Relaxed structures: amorphous SiO2/HfO2 with an oxide layer of 50% Al and 50% Sr

Each slab has the added oxide between SiO2 below and HfO2 above. Learned potentials melted, quenched and relaxed it. DFT then relaxed only its middle, for up to 12 steps.

A slab (Al4Hf24O106Si24Sr4), relaxed in r2SCAN:
162
Lattice="10.5 0 0 0 10.5 0 0 0 29" pbc="T T F"
O 4.016 4.548 5.489
O 1.372 5.433 5.608
O 9.2 5.596 5.561
O 5.059 8.904 5.57
O 6.581 5.103 5.695
O 3.246 7.139 5.669
O 7.426 7.683 5.734
O 7.062 10.428 5.807
O 5.934 2.507 5.853
O 2.529 9.743 5.947
O 8.515 2.015 5.956
O 0.161 3.307 6.129
Si 2.9 5.617 6.076
Si 7.759 6.128 6.143
Si 5.436 4.038 6.16
Si 3.629 8.592 6.24
Si 6.535 8.962 6.236
O 0.315 0.647 6.259
Si 0.003 4.905 6.282
Si 7.073 1.446 6.387
Si 9.963 1.967 6.659
Si 1.467 10.311 7.032
O 2.956 5.472 7.702
O 5.168 4.098 7.776
O 7.894 6.068 7.754
O 0.84 8.974 7.75
O 10.377 5.223 7.881
O 3.792 8.636 7.876
O 6.391 8.9 7.875
O 7.075 1.338 8.005
O 2.117 0.875 8.106
O 5.305 6.587 8.235
O 9.82 1.981 8.279
O 8.89 9.899 8.354
Si 4.356 5.309 8.5
O 4.625 1.343 8.584
Si 5.158 8.145 8.618
Si 9.157 5.873 8.734
Si 10.141 8.926 8.83
Si 6.107 1.696 9.248
O 9.719 7.395 9.21
Si 9.491 0.672 9.26
Si 3.15 1.28 9.268
O 6.697 3.119 9.783
O 0.189 10.142 9.831
O 2.763 2.666 10.006
O 8.732 4.947 9.971
O 3.947 4.996 10.049
O 4.953 8.507 10.17
O 6.07 0.473 10.347
O 3.348 0.102 10.396
O 8.733 1.024 10.64
Si 7.454 4.202 10.775
Si 4.812 10.059 10.775
Si 3.605 3.635 11.053
O 6.526 5.538 11.147
Sr 3.1 6.915 11.618
O 4.855 2.963 11.716
O 8.025 3.576 12.103
Si 8.894 0.4 12.155
O 2.602 4.325 12.192
O 6.94 7.917 12.268
O 9.748 9.527 12.303
O 4.912 9.754 12.352
Si 6.46 6.357 12.575
O 1.666 8.347 12.618
O 7.386 0.035 12.737
Si 6.382 9.268 12.965
O 9.538 1.513 13.12
O 4.91 6.493 13.093
Sr 9.584 5.199 13.34
Si 0.366 8.885 13.347
Sr 6.293 2.932 13.749
O 7.269 5.616 13.728
O 2.697 2.088 13.783
Si 2.642 3.664 13.808
O 10.108 7.693 14.209
O 4.048 4.247 14.439
O 1.308 4.383 14.516
O 5.95 9.071 14.474
O 0.734 10.037 14.469
Sr 3.191 10.452 14.598
Al 4.624 5.868 14.752
Hf 9.894 1.075 14.996
O 8.777 9.934 15.473
O 8.236 2.051 15.676
O 3.536 6.863 15.659
Al 9.459 8.3 15.736
O 9.23 5.237 15.871
O 5.258 0.786 15.968
O 0.711 2.178 15.974
O 5.85 5.914 16.03
Hf 6.807 9.839 16.085
O 7.899 7.736 16.189
Hf 0.386 4.311 16.416
Al 7.612 6.029 16.433
O 10.434 8.249 17.239
Hf 4.537 7.04 17.338
O 5.75 8.659 17.325
O 2.747 0.499 17.427
O 2.86 3.074 17.426
O 6.21 2.965 17.478
Hf 4.505 1.754 17.603
Hf 8.212 2.128 17.719
O 2.783 8.128 17.732
O 9.964 3.228 17.787
O 1.417 5.534 17.789
O 7.166 0.307 17.921
O 9.724 0.622 17.903
Hf 1.068 1.668 18.02
Al 1.254 7.292 17.951
O 7.372 5.571 18.12
O 4.439 5.491 18.629
Hf 6.289 4.276 19.05
Hf 9.956 9.409 19.047
O 4.678 0.336 19.068
Hf 2.84 4.243 19.05
Hf 2.963 9.662 19.062
Hf 6.256 9.467 19.161
O 1.159 0.086 19.36
O 7.788 2.927 19.531
O 4.486 3.036 19.495
O 0.966 8.031 19.543
O 8.118 8.636 19.494
O 1.372 2.908 19.555
O 4.605 8.267 19.566
O 2.825 4.212 21.195
O 6.327 4.213 21.194
O 9.825 4.212 21.193
O 2.824 9.464 21.206
O 6.327 9.463 21.204
O 9.824 9.463 21.209
O 2.826 1.683 21.393
O 6.323 1.684 21.394
O 9.824 1.684 21.395
O 2.825 6.938 21.398
O 6.324 6.936 21.398
O 9.825 6.937 21.399
Hf 1.075 2.798 21.675
Hf 4.574 2.797 21.678
Hf 8.073 2.799 21.676
Hf 4.576 8.049 21.688
Hf 1.075 8.051 21.691
Hf 8.075 8.05 21.689
Hf 2.825 0.214 22.788
Hf 6.324 0.212 22.787
Hf 9.823 0.216 22.79
Hf 2.824 5.459 22.78
Hf 6.324 5.459 22.78
Hf 9.824 5.458 22.781
O 1.075 1.36 23.205
O 4.573 1.357 23.209
O 8.072 1.359 23.206
O 1.074 4.163 23.151
O 4.576 4.163 23.151
O 8.077 4.164 23.151
O 1.075 6.604 23.209
O 4.573 6.603 23.21
O 8.072 6.604 23.209
O 1.076 9.418 23.166
O 4.579 9.415 23.162
O 8.073 9.417 23.165

A slab (Al4Hf24O106Si24Sr4), relaxed in r2SCAN:
162
Lattice="10.5 0 0 0 10.5 0 0 0 29" pbc="T T F"
O 4.233 2.712 5.323
O 6.726 3.791 5.253
O 1.91 1.123 5.712
O 9.252 4.657 5.749
Si 5.255 3.833 5.938
O 4.84 5.424 5.917
O 0.233 6.815 6.066
O 0.331 9.541 6.088
Si 3.357 1.663 6.239
Si 7.985 3.82 6.281
O 4.16 0.255 6.467
O 8.543 8.26 6.542
O 8.288 2.269 6.599
Si 10.364 5.351 6.704
Si 10.164 8.204 6.701
Si 1.011 0.326 6.814
O 1.026 4.237 6.847
O 6.202 9.382 6.941
O 4.175 7.852 7.073
Si 4.406 6.244 7.283
Si 4.647 9.438 7.32
O 10.489 1.35 7.519
O 2.946 2.609 7.52
O 5.408 3.419 7.535
Si 7.622 9.087 7.595
O 7.623 4.59 7.671
O 3.037 5.492 7.673
Si 8.918 1.454 7.838
Si 2.288 4.052 7.848
O 8.337 10.475 7.931
O 1.908 10.267 8.038
O 9.9 5.67 8.237
O 10.433 8.205 8.315
Si 6.268 4.406 8.524
O 5.475 5.844 8.491
O 4.267 9.809 8.861
O 7.386 8.302 8.98
O 8.599 2.178 9.235
Si 10.288 6.881 9.242
Si 2.706 9.481 9.263
O 1.977 3.878 9.415
O 2.609 7.921 9.555
O 6.56 3.797 9.98
O 0.992 6.312 10.057
Si 7.737 2.783 10.435
O 9.165 7.235 10.419
Si 7.79 8.089 10.522
O 2.569 10.138 10.758
O 4.023 6.39 10.944
Si 2.361 6.69 10.859
O 7 1.446 11.035
Si 2.05 3.688 11.018
O 6.612 7.274 11.26
O 0.723 2.789 11.401
O 7.998 9.488 11.383
O 3.365 2.974 11.606
O 8.67 3.474 11.552
Sr 4.521 1.017 11.828
O 2.055 5.165 11.755
Si 5.099 7.173 11.864
O 4.5 8.714 11.971
Si 7.852 0.453 12.061
O 2.021 7.782 12.099
Si 2.884 9.15 12.089
Si 9.907 2.681 12.312
O 9.296 1.129 12.369
O 2.833 10.219 13.234
O 6.779 0.543 13.29
O 5.217 6.379 13.274
Sr 3.499 4.412 13.67
O 10.221 3.312 13.754
Sr 9.78 6.256 14.627
O 7.534 5.347 14.812
Al 5.986 6.155 14.847
Si 6.925 0.913 14.924
O 2.54 2.521 14.966
O 7.497 2.401 15.118
O 1.673 5.37 15.11
O 7.898 10.239 15.424
Hf 0.791 3.016 15.471
O 3.336 7.75 15.477
Sr 2.356 10.387 15.455
O 5.459 0.727 15.604
O 4.915 4.966 15.671
O 6.028 7.721 15.71
Al 7.858 3.947 15.825
O 0.188 1.182 15.931
Si 2.136 6.71 15.901
O 0.825 7.653 16.042
Al 7.349 8.797 16.187
O 9.593 4.233 16.305
O 8.764 7.811 16.369
Hf 4.459 7.88 17.208
O 2.887 6.298 17.323
Al 5.233 0.558 17.359
O 7.087 4.17 17.427
O 3.858 9.879 17.442
Hf 5.008 4.39 17.566
O 6.362 9.508 17.596
O 1.062 2.826 17.721
O 1.123 9.722 17.73
Hf 10.171 8.078 17.778
Hf 10.361 0.919 17.886
O 5.462 2.283 17.874
O 5.574 6.306 17.995
O 0.336 6.093 18.097
Hf 10.015 4.233 18.337
O 9.099 9.921 18.312
O 8.96 2.301 18.406
O 3.38 4.282 18.856
O 8.533 7.569 19.017
O 3.41 7.917 19.113
Hf 7.141 2.759 19.177
Hf 2.059 6.232 19.237
Hf 7.146 6.142 19.327
Hf 2.457 9.712 19.257
O 3.416 1.002 19.353
Hf 2.345 2.643 19.375
Hf 7.435 9.44 19.358
O 8.535 4.607 19.542
O 6.598 0.826 19.712
O 0.859 0.986 19.723
O 0.928 7.963 19.725
O 0.965 4.364 19.831
O 5.972 4.367 19.771
O 6.178 7.934 19.876
O 2.082 2.669 21.422
O 7.332 2.671 21.421
O 2.079 6.159 21.424
O 7.331 6.162 21.424
O 2.078 9.66 21.42
O 7.327 9.665 21.418
O 4.804 2.662 21.622
O 10.053 2.663 21.616
O 4.802 6.159 21.623
O 10.052 6.162 21.619
O 4.799 9.658 21.616
O 10.051 9.663 21.61
Hf 0.665 0.913 21.902
Hf 5.913 0.909 21.904
Hf 0.668 4.412 21.906
Hf 5.919 4.412 21.91
Hf 0.665 7.912 21.903
Hf 5.914 7.909 21.906
Hf 3.329 2.659 23.009
Hf 8.58 2.661 23.006
Hf 3.328 6.157 23.011
Hf 8.58 6.162 23.009
Hf 3.327 9.656 23.007
Hf 8.579 9.662 23.002
O 2.031 0.913 23.376
O 4.472 0.904 23.429
O 7.283 0.915 23.375
O 9.724 0.909 23.427
O 2.035 4.412 23.384
O 4.478 4.407 23.436
O 7.286 4.415 23.385
O 9.727 4.41 23.429
O 2.031 7.909 23.379
O 4.473 7.909 23.434
O 7.283 7.916 23.377
O 9.724 7.915 23.428

A slab (Al4Hf24O106Si24Sr4), relaxed in r2SCAN:
162
Lattice="10.5 0 0 0 10.5 0 0 0 29" pbc="T T F"
O 2.177 1.953 5.115
O 4.917 3.121 5.377
O 10.025 1.533 5.533
O 7.594 2.522 5.629
O 1.139 9.95 5.635
O 7.888 10.375 5.762
Si 1.027 1.058 5.893
Si 3.613 2.255 5.888
O 4.228 0.771 6.062
Si 8.544 1.323 6.178
Si 6.32 3.353 6.214
O 6.665 4.953 6.221
O 7.317 7.693 6.159
O 0.892 7.412 6.374
O 9.104 5.886 6.495
O 3.289 8.769 6.513
O 0.946 4.78 6.716
Si 1.653 8.799 6.682
Si 7.544 6.204 6.802
Si 7.343 9.203 6.762
Si 0.102 6.146 7.023
Si 4.272 9.977 7.032
O 3.107 3.1 7.188
O 5.803 9.532 7.154
O 1.308 1.248 7.499
O 6.145 2.661 7.692
Si 2.081 4.221 7.723
O 8.712 1.345 7.822
O 8.376 9.32 8.042
O 3.034 5.487 8.079
O 1.35 9.315 8.224
O 3.615 0.023 8.416
O 7.179 6.339 8.38
Si 2.012 0.276 8.61
O 10.498 6.438 8.603
Si 8.544 0.18 8.946
Si 5.475 3.147 9.136
O 1.355 3.768 9.111
O 5.231 4.732 9.111
Si 8.811 6.493 9.308
Si 3.98 5.704 9.434
O 4.073 2.429 9.644
O 7.153 0.43 9.754
O 9.653 10.272 10.028
O 1.877 0.837 10.089
O 4.398 7.104 10.155
O 8.817 7.791 10.232
O 6.524 2.85 10.329
O 8.811 5.154 10.258
Si 1.742 4.264 10.6
O 3.114 5.07 10.647
Si 2.991 1.849 10.698
Si 7.136 1.508 10.944
Si 9.441 9.037 11.15
O 0.708 5.2 11.378
O 8.615 1.777 11.469
O 2.079 2.945 11.467
Si 9.598 5.116 11.682
O 3.695 0.948 11.828
Si 4.594 7.26 11.837
O 0.303 8.793 11.892
O 6.21 0.845 12.17
O 5.418 8.628 12.159
O 8.28 9.468 12.224
O 5.466 6.018 12.387
O 9.55 3.809 12.636
O 9.252 6.348 12.607
O 5.022 3.119 12.667
O 3.241 7.412 12.748
Sr 2.15 9.633 12.834
Al 6.67 9.607 12.794
Si 4.826 1.565 12.852
Si 9.228 2.229 12.899
O 0.026 1.419 13.408
Al 5.532 4.621 13.43
Sr 1.938 5.515 13.851
O 8.075 2.097 14.002
O 7.137 4.803 14.199
O 4.351 0.971 14.25
Hf 8.712 6.25 14.508
O 6.477 9.927 14.511
O 4.236 4.919 14.611
O 2.049 3 14.724
O 7.666 7.727 14.845
Al 0.674 1.938 15.005
O 0.082 7.147 15.113
Sr 5.371 7.38 15.054
Sr 9.078 9.78 15.185
O 5.796 2.768 15.364
Hf 7.765 3.287 15.619
Hf 3.761 3.151 15.705
O 9.955 2.957 15.809
O 0.713 0.414 15.872
Hf 5.82 0.749 15.855
O 8.683 5.08 16.149
O 7.622 1.382 16.6
O 1.043 5.287 16.553
Si 0.575 6.831 16.673
O 4.149 1.456 16.846
Al 0.388 3.765 17.151
O 3.601 4.418 17.183
O 1.769 7.801 17.21
O 5.816 6.953 17.429
O 9.654 7.042 17.543
O 1.453 2.472 17.63
O 6.677 4.281 17.564
O 5.872 10.013 17.592
O 9.34 9.892 17.661
Hf 0.666 0.625 17.913
Hf 8.308 5.346 18.104
Hf 4.98 5.185 18.192
O 2.522 10.355 18.258
O 9.777 4.16 18.475
Hf 7.837 0.727 18.59
Hf 4.35 0.603 18.679
O 9.58 1.673 18.847
O 6.06 1.842 18.957
Hf 5.983 8.232 19.056
Hf 2.288 8.409 19.159
Hf 9.534 8.359 19.155
O 4.3 6.7 19.404
O 7.773 6.823 19.387
O 0.817 6.948 19.504
O 4.325 9.245 19.537
O 7.664 9.386 19.498
O 0.619 9.52 19.485
O 4.457 4.17 20.022
O 7.788 4.249 20.098
O 0.917 4.221 20.345
O 4.056 1.643 20.475
Hf 9.737 3.067 20.468
O 7.853 1.698 20.572
O 0.978 1.783 20.569
Hf 6.199 3.066 20.665
Hf 2.547 3.208 20.852
O 2.564 7.641 21.147
O 6.066 7.64 21.142
O 9.578 7.636 21.146
Hf 0.836 6.103 21.346
Hf 4.335 6.106 21.344
Hf 7.84 6.104 21.344
O 2.584 5.117 21.843
O 6.085 5.12 21.841
O 2.569 10.211 21.824
O 6.074 10.213 21.812
O 9.569 10.207 21.827
O 9.584 5.114 21.851
Hf 0.814 0.809 22.371
Hf 4.316 0.812 22.361
Hf 7.817 0.811 22.373
O 2.574 2.147 22.526
O 6.073 2.147 22.528
O 9.575 2.143 22.544
Hf 6.072 8.548 22.948
Hf 2.571 8.543 22.953
Hf 9.575 8.54 22.954
O 0.826 7.289 23.091
O 4.325 7.293 23.085
O 7.825 7.295 23.082
O 0.821 9.729 23.673
O 4.327 9.734 23.664
O 7.814 9.732 23.673

A slab (Al4Hf24O106Si24Sr4), relaxed in r2SCAN:
162
Lattice="10.5 0 0 0 10.5 0 0 0 29" pbc="T T F"
O 7.251 0.693 5.378
O 0.292 7.362 5.409
O 4.544 0.043 5.462
O 1.915 9.595 5.534
O 9.718 9.804 5.494
O 3.735 7.748 5.603
O 0.119 4.393 5.827
O 5.562 2.706 5.852
Si 5.759 1.071 6.015
Si 0.486 8.895 5.979
Si 3.477 9.357 5.984
Si 8.717 0.44 6.11
O 9.642 1.796 6.109
O 4.323 5.068 6.109
Si 0.344 5.976 6.306
Si 3.5 6.407 6.565
Si 5.507 4.121 6.724
Si 10.071 3.192 6.821
O 1.92 6.02 6.783
O 6.832 5.11 6.856
O 9.479 6.137 7.235
O 5.866 0.78 7.612
O 8.721 3.647 7.586
O 0.529 8.757 7.613
O 3.595 9.379 7.613
O 8.28 10.356 7.582
Si 8.234 5.179 7.723
O 0.654 3.058 8.037
O 4.152 6.838 7.992
O 6.113 8.684 7.998
O 5.189 3.599 8.232
Si 6.819 10.139 8.265
Si 4.563 8.34 8.417
O 0.574 0.648 8.609
Si 0.458 9.596 8.985
O 7.987 5.67 9.243
Si 0.371 2.074 9.263
O 9.354 2.098 9.832
Si 5.232 3.261 9.822
O 7.03 10.357 9.846
O 9.733 9.22 9.95
O 1.782 9.308 9.937
O 4.539 8.547 10.016
O 5.234 1.682 10.144
O 6.745 3.65 10.139
O 1.387 2.38 10.46
Si 7.568 4.938 10.633
Si 6.348 0.826 10.942
O 4.176 3.854 10.935
Si 8.877 2.55 11.301
O 8.811 4.168 11.388
O 8.604 7.411 11.477
Si 9.49 8.732 11.507
Si 4.697 8.94 11.565
Si 1.761 9.369 11.551
O 7.532 1.687 11.731
O 6.647 5.692 11.667
O 5.386 10.395 11.865
Si 1.226 1.94 12.022
O 1.502 0.352 12.133
O 0.581 8.354 12.064
O 3.174 8.875 12.188
O 10.113 2.196 12.35
Al 7.134 7.174 12.38
Si 3.779 3.701 12.537
O 5.566 7.987 12.492
O 8.901 9.833 12.456
O 2.377 2.816 12.735
O 3.496 5.087 13.274
O 4.954 2.914 13.42
Sr 1.533 6.402 13.688
O 7.55 7.342 14.034
Sr 8.83 0.784 14.148
O 3.864 0.84 14.601
O 6.435 0.769 14.553
Si 5.193 1.782 14.618
O 0.725 1.48 14.657
Sr 5.241 9.067 14.866
O 0.508 4.646 15.033
Al 2.275 0.909 15.3
O 8.015 4.976 15.426
Si 7.688 6.568 15.417
Sr 4.493 5.099 15.544
Al 0.72 2.988 15.566
O 2.813 7.071 15.599
O 5.355 2.616 16.048
O 6.217 6.936 16.101
O 9.121 7.055 16.085
O 2.23 9.873 16.081
Al 9.663 5.016 16.161
O 2.268 2.46 16.351
O 9.796 3.126 16.658
Hf 2.471 8.277 17.089
O 4.46 8.673 17.59
O 10.455 5.641 17.7
O 7.651 0.799 17.826
O 0.498 8.522 17.803
O 4.129 0.737 17.9
Hf 5.841 1.929 17.926
O 4.277 5.964 17.878
O 7.571 8.592 17.907
O 7.64 6.058 18.099
Hf 9.289 7.467 18.138
O 0.583 1.085 18.182
Hf 5.9 7.268 18.188
Hf 2.558 1.995 18.327
Hf 9.193 2.099 18.337
O 7.288 3.226 18.515
O 4.433 3.131 18.773
O 2.05 3.77 19.048
O 2.441 8.937 19.262
Hf 0.634 9.937 19.43
Hf 3.898 4.933 19.479
Hf 0.582 5.035 19.5
Hf 4.213 9.873 19.451
Hf 7.588 9.939 19.47
O 9.557 3.65 19.571
Hf 7.761 4.822 19.576
O 9.373 8.891 19.687
O 5.855 8.681 19.768
O 5.892 0.813 19.86
O 5.835 5.82 19.938
O 2.423 0.851 20.004
O 9.23 0.867 19.985
O 2.282 6.112 20.001
O 9.366 6.219 19.994
O 0.595 4.912 21.632
O 4.094 4.91 21.63
O 7.592 4.913 21.633
O 0.596 10.163 21.629
O 4.093 10.159 21.631
O 7.592 10.162 21.628
O 0.595 2.189 21.825
O 4.093 2.186 21.826
O 7.593 2.188 21.824
O 0.593 7.437 21.823
O 4.093 7.435 21.825
O 7.593 7.437 21.825
Hf 2.343 1.072 22.116
Hf 5.843 1.072 22.116
Hf 9.343 1.075 22.112
Hf 2.342 6.321 22.114
Hf 5.842 6.321 22.116
Hf 9.342 6.323 22.116
Hf 0.595 3.658 23.216
Hf 4.094 3.656 23.214
Hf 7.594 3.657 23.216
Hf 0.595 8.908 23.212
Hf 4.094 8.905 23.214
Hf 7.594 8.908 23.212
O 2.344 2.508 23.643
O 5.844 2.507 23.642
O 9.344 2.509 23.64
O 2.344 4.949 23.587
O 5.841 4.948 23.588
O 9.343 4.951 23.589
O 2.342 7.757 23.639
O 5.844 7.758 23.641
O 9.344 7.76 23.64
O 2.343 10.198 23.588
O 5.844 10.199 23.587
O 9.343 10.201 23.582

A slab (Al4Hf24O106Si24Sr4), relaxed in r2SCAN:
162
Lattice="10.5 0 0 0 10.5 0 0 0 29" pbc="T T F"
O 6.674 5.241 5.337
O 9.338 4.465 5.478
O 5.724 2.921 5.581
O 8.583 6.984 5.567
O 5.652 0.36 5.711
O 3.814 4.537 5.792
O 0.122 8.522 5.809
O 7.84 9.416 5.805
O 0.932 2.723 5.854
Si 5.435 4.437 6.036
Si 8.158 5.497 5.967
O 5.369 8.294 5.957
O 1.144 0.239 6.052
O 3.397 1.702 6.144
O 3.029 6.829 6.173
Si 9.041 8.372 6.223
Si 5.002 1.686 6.327
Si 0.051 3.935 6.432
Si 6.322 9.556 6.371
Si 1.845 1.586 6.554
O 1.177 5.092 6.654
O 2.973 9.179 6.698
Si 1.333 9.261 6.656
Si 2.759 5.348 6.755
Si 4.019 7.942 6.789
O 5.596 4.886 7.598
O 8.157 5.403 7.594
O 9.838 3.473 7.826
O 8.956 8.503 7.845
O 5.412 1.902 7.873
O 6.14 9.698 7.989
O 1.737 1.59 8.174
O 4.577 7.365 8.226
O 0.969 8.95 8.212
O 3.217 5.222 8.338
Si 8.679 4.283 8.645
Si 4.744 5.787 8.651
O 9.903 0.354 8.907
Si 9.995 9.21 8.857
O 7.448 3.324 9.103
Si 6.193 2.278 9.212
Si 0.709 1.225 9.348
Si 6.203 9.862 9.626
O 6.838 0.929 9.845
O 9.112 5.134 9.939
O 0.137 2.502 10.227
O 5.073 2.855 10.225
O 5.299 5.753 10.155
O 7.404 8.941 10.217
O 9.963 8.564 10.307
O 4.845 9.735 10.396
O 1.576 0.669 10.659
O 2.55 3.039 11.173
Si 8.623 8.65 11.269
Si 1.232 2.15 11.463
Si 4.111 2.928 11.52
Si 8.678 5.54 11.456
Sr 8.578 1.598 11.671
O 7.21 4.83 11.735
Si 5.7 5.413 11.702
O 8.414 7.107 11.769
O 4.597 4.309 12.244
Sr 3.462 9.835 12.261
O 8.823 9.782 12.346
O 9.79 4.946 12.411
O 4.329 1.73 12.566
O 0.492 1.958 12.816
O 5.323 6.498 12.829
O 2.17 5.181 13.083
Al 0.556 5.473 13.458
Al 3.662 5.897 13.503
O 3.202 7.647 13.652
O 0.465 7.317 13.832
O 8.182 1.545 13.933
Al 4.713 2.017 14.272
O 1.751 9.62 14.363
Sr 10.227 0.362 14.546
Si 1.867 8.052 14.46
O 6.102 3.062 14.567
O 5.162 0.346 14.705
Si 7.445 2.341 15.06
O 10.43 5.108 15.077
O 3.379 2.475 15.243
O 4.002 5.648 15.237
Sr 5.979 7.173 15.267
Hf 9.946 7.172 15.686
O 9.151 8.957 15.87
O 8.554 3.129 15.984
O 1.71 7.316 15.985
O 0.707 2.152 16.122
Al 10.369 3.708 16.12
O 8.182 6.275 16.105
Si 5.743 0.192 16.191
O 6.939 1.377 16.388
O 6.524 9.294 16.428
Hf 2.522 2.549 16.926
Hf 3.068 5.867 16.917
O 1.527 4.343 17.057
O 4.593 0.597 17.296
O 4.45 7.219 17.463
O 3.943 4.061 17.659
O 9.874 7.383 17.739
O 9.162 0.562 17.832
O 9.681 4.099 17.8
Hf 8.239 9.162 17.777
Hf 8.173 2.426 18.023
Hf 8.356 5.789 18.047
O 7.016 4.356 18.256
O 7.241 7.343 18.54
O 1.388 2.265 18.864
O 1.363 9.506 18.882
O 1.665 6.04 18.996
O 6.652 9.723 18.957
O 6.538 2.089 19.066
Hf 5.185 0.53 19.239
Hf 0.197 0.601 19.223
Hf 5.242 3.902 19.169
Hf 0.636 4.254 19.199
Hf 5.344 7.711 19.162
Hf 0.572 7.753 19.314
O 4.113 2.283 19.737
O 9.398 2.339 19.703
O 4.645 5.816 19.724
O 9.602 5.759 19.735
O 9.442 9.219 19.667
O 4.182 9.274 19.734
O 0.187 0.558 21.347
O 5.436 0.55 21.343
O 0.181 4.067 21.344
O 5.43 4.053 21.338
O 5.437 7.548 21.346
O 0.189 7.572 21.355
O 2.906 0.556 21.539
O 8.156 0.557 21.543
O 2.901 4.056 21.53
O 8.153 4.062 21.537
O 2.907 7.559 21.542
O 8.159 7.561 21.549
Hf 4.017 2.307 21.82
Hf 9.266 2.312 21.824
Hf 4.021 5.806 21.821
Hf 9.271 5.811 21.834
Hf 4.022 9.307 21.826
Hf 9.275 9.312 21.838
Hf 1.433 0.56 22.932
Hf 6.683 0.555 22.93
Hf 1.433 4.06 22.927
Hf 6.679 4.056 22.926
Hf 1.439 7.561 22.937
Hf 6.684 7.554 22.934
O 0.133 2.319 23.298
O 2.576 2.311 23.349
O 5.382 2.306 23.296
O 7.824 2.308 23.349
O 0.14 5.815 23.307
O 2.583 5.806 23.348
O 5.386 5.799 23.299
O 0.138 9.319 23.318
O 5.387 9.303 23.304
O 7.829 5.804 23.358
O 2.582 9.312 23.355
O 7.829 9.308 23.36

A slab (Al4Hf24O106Si24Sr4), relaxed in r2SCAN:
162
Lattice="10.5 0 0 0 10.5 0 0 0 28" pbc="T T F"
O 9.456 5.36 5.292
O 6.75 5.894 5.314
O 4.896 7.964 5.288
O 4.37 0.25 5.589
O 0.571 7.324 5.589
O 1.628 4.806 5.675
O 4.18 5.397 5.746
O 2.514 9.02 5.69
Si 5.356 6.507 5.907
O 3.513 2.834 6.033
Si 0.357 5.767 6.028
Si 4.083 9.208 6.012
O 0.042 10.028 6.043
O 6.089 2.103 6.055
Si 8.049 5.33 6.119
Si 1.043 8.726 6.249
Si 3.06 4.377 6.347
Si 4.574 1.642 6.407
O 7.927 3.803 6.627
O 8.487 1.21 6.824
Si 7.349 2.369 7.036
Si 9.803 0.37 7.246
O 8.207 6.273 7.439
O 5.62 6.753 7.49
O 0.142 5.611 7.648
O 4.476 9.098 7.593
O 1.114 8.47 7.841
O 4.504 1.344 8.011
O 0.369 1.413 7.951
O 2.906 4.525 7.97
Si 4.758 7.742 8.427
O 9.441 9.755 8.375
O 6.78 2.412 8.572
Si 9.351 6.058 8.553
O 3.315 7.041 8.594
Si 0.017 8.71 8.999
Si 5.503 1.674 9.224
Si 2.853 5.583 9.236
O 9.638 7.42 9.347
Si 0.58 1.699 9.537
O 8.944 4.935 9.621
O 5.914 0.223 9.788
O 5.499 8.108 9.816
O 0.397 3.26 9.852
O 1.991 1.142 10.102
O 1.498 5.979 10.053
O 0.944 9.243 10.206
O 9.946 0.948 10.448
O 4.871 2.531 10.418
O 3.802 4.917 10.395
Si 5.175 9.53 10.528
O 3.562 9.592 10.579
Si 9.737 4.042 10.693
Si 2.053 10.212 10.894
Si 4.62 3.854 11.312
O 8.705 3.012 11.413
Si 0.972 6.156 11.614
Si 9.122 1.449 11.731
O 6.04 4.524 11.683
O 7.696 0.655 11.784
O 10.495 4.841 11.868
O 7.782 6.475 11.869
O 0.028 7.42 11.928
O 5.696 9.497 12.076
O 1.966 10.2 12.481
Si 6.545 5.792 12.569
O 3.997 3.322 12.739
O 2.16 6.138 12.668
Al 9.035 7.277 12.787
Si 7.096 10.011 12.751
Sr 3.388 8.161 12.864
O 5.274 6.681 13.084
O 8.105 8.793 13.12
O 9.751 1.436 13.188
O 6.98 5.216 14.06
Sr 7.737 2.604 14.153
O 6.939 0.099 14.255
O 9.359 6.527 14.336
Si 4.075 3.351 14.382
Sr 0.966 0.489 14.513
Sr 1.235 5.569 14.82
O 3.799 4.869 14.915
O 5.513 2.949 15.05
Al 7.836 9.225 15.021
O 2.821 2.535 15.067
Hf 5.201 6.299 15.147
O 3.334 7.658 15.179
O 9.617 9.298 15.197
Al 8.222 5.647 15.374
O 6.553 7.926 15.376
O 9.19 4.126 15.682
O 6.585 5.194 16.433
O 1.311 9.638 16.725
O 7.979 1.768 16.803
O 8.541 6.813 16.838
O 1.034 7.12 16.899
Hf 9.944 8.475 16.935
O 7.833 9.482 16.895
O 0.889 1.91 16.976
Hf 2.904 8.247 17.046
O 4.631 9.434 16.996
O 4.527 1.74 17.086
Hf 2.794 2.885 17.135
O 4.637 6.866 17.138
Hf 6.067 3.189 17.175
O 1.791 4.572 17.223
Hf 9.545 3.029 17.34
Hf 6.222 8.289 17.404
O 4.489 4.213 18.021
O 7.708 3.836 18.222
Hf 1.089 0.38 18.437
Hf 7.977 0.443 18.438
O 9.826 9.807 18.45
Hf 4.56 0.346 18.523
O 9.971 4.591 18.534
Hf 8.174 5.72 18.51
Hf 1.007 5.88 18.505
Al 4.555 5.889 18.672
O 2.801 9.721 18.717
O 2.713 1.807 18.917
O 6.292 1.756 18.918
O 2.906 6.793 18.901
O 6.312 6.762 18.941
O 6.319 9.7 18.879
O 9.7 1.729 18.977
O 9.83 7.076 18.991
O 1.061 0.563 20.611
O 4.571 0.563 20.613
O 8.062 0.561 20.616
O 1.061 5.813 20.611
O 4.568 5.814 20.613
O 8.062 5.81 20.615
O 1.06 3.087 20.804
O 4.563 3.088 20.806
O 8.06 3.086 20.812
O 1.063 8.338 20.803
O 4.565 8.338 20.807
O 8.063 8.337 20.809
Hf 2.813 1.974 21.095
Hf 6.312 1.971 21.1
Hf 9.81 1.971 21.098
Hf 2.814 7.224 21.095
Hf 6.314 7.221 21.099
Hf 9.812 7.222 21.097
Hf 1.062 4.558 22.193
Hf 4.563 4.557 22.195
Hf 8.062 4.557 22.198
Hf 1.065 9.808 22.194
Hf 4.566 9.808 22.196
Hf 8.065 9.807 22.198
O 2.814 0.6 22.564
O 6.313 0.598 22.574
O 9.813 0.6 22.57
O 2.811 3.41 22.619
O 6.31 3.407 22.626
O 9.813 3.409 22.623
O 2.812 5.85 22.565
O 6.312 5.848 22.572
O 9.811 5.85 22.569
O 2.814 8.66 22.62
O 6.314 8.656 22.625
O 9.816 8.659 22.621
